Relaxed structures: Al4P2S3

The outermost plane of S on both faces of a (11-20) film of Al4P2S3 was replaced by O, Se or Te. The film has 18 atoms in its cell. They relaxed, at the in-plane lattice that an earlier step gave it.

A (11-20) film of Al4P2S3, about 8 Å thick (on the ordered crystal's own axes), relaxed in PBE (VASP):
18
Lattice="3.4854 0 0 0 13.0626 0 0 0 20.0971" pbc="T T F"
S 1.743 1.696 5.704
Al 0 2.001 7.096
Al 1.743 5.982 7.07
S 1.743 3.928 7.99
P 1.743 10.532 8.256
P 0 6.812 8.55
S 1.743 0.95 8.823
Al 1.743 8.461 9.239
Al 1.743 5.356 9.955
Al 1.743 11.887 10.142
Al 1.743 1.93 10.858
S 1.743 7.481 11.275
P 0 0.281 11.547
P 1.743 4.001 11.841
S 1.743 10.46 12.107
Al 0 8.532 13.001
Al 1.743 12.514 13.027
S 1.743 8.228 14.393

A (11-20) film of Al4P2S3, about 8 Å thick (on the ordered crystal's own axes), with O for the outermost S, relaxed in PBE (VASP):
18
Lattice="3.4854 0 0 0 13.0626 0 0 0 21.7052" pbc="T T F"
O 1.743 1.725 7.073
Al 0 1.865 7.745
Al 1.743 6.007 7.851
S 1.743 3.96 8.755
P 1.743 10.565 9.097
P 0 6.867 9.288
S 1.743 0.89 9.69
Al 1.743 8.48 10.032
Al 1.743 5.361 10.704
Al 1.743 11.892 11.001
Al 1.743 1.949 11.673
S 1.743 7.421 12.015
P 0 0.336 12.417
P 1.743 4.034 12.608
S 1.743 10.491 12.951
Al 1.743 12.538 13.854
Al 0 8.396 13.96
O 1.743 8.256 14.632

A (11-20) film of Al4P2S3, about 8 Å thick (on the ordered crystal's own axes), with Se for the outermost S, relaxed in PBE (VASP):
18
Lattice="3.4854 0 0 0 13.0626 0 0 0 21.7052" pbc="T T F"
Se 1.743 1.722 6.293
Al 1.743 6.063 7.774
Al 0 2.119 7.985
S 1.743 3.95 8.693
P 1.743 10.461 9.118
P 0 6.74 9.435
S 1.743 0.966 9.496
Al 1.743 8.388 10.124
Al 1.743 5.311 10.72
Al 1.743 11.842 10.985
Al 1.743 1.857 11.581
S 1.743 7.497 12.209
P 0 0.208 12.271
P 1.743 3.93 12.588
S 1.743 10.481 13.013
Al 0 8.65 13.721
Al 1.743 12.594 13.932
Se 1.743 8.254 15.412

A (11-20) film of Al4P2S3, about 8 Å thick (on the ordered crystal's own axes), with Te for the outermost S, relaxed in PBE (VASP):
18
Lattice="3.4854 0 0 0 13.0626 0 0 0 21.7052" pbc="T T F"
Te 1.743 2.862 5.037
Al 0 2.699 7.308
S 1.743 1.151 8.074
S 1.743 4.334 8.166
Al 1.743 6.911 8.393
P 1.743 9.316 9.737
Al 1.743 1.117 10.316
P 0 6.255 10.4
Al 1.743 4.543 10.461
Al 1.743 11.075 11.245
P 0 12.786 11.305
Al 1.743 7.649 11.389
P 1.743 2.785 11.968
Al 1.743 0.379 13.313
S 1.743 10.865 13.539
S 1.743 7.682 13.632
Al 0 9.23 14.397
Te 1.743 9.393 16.668
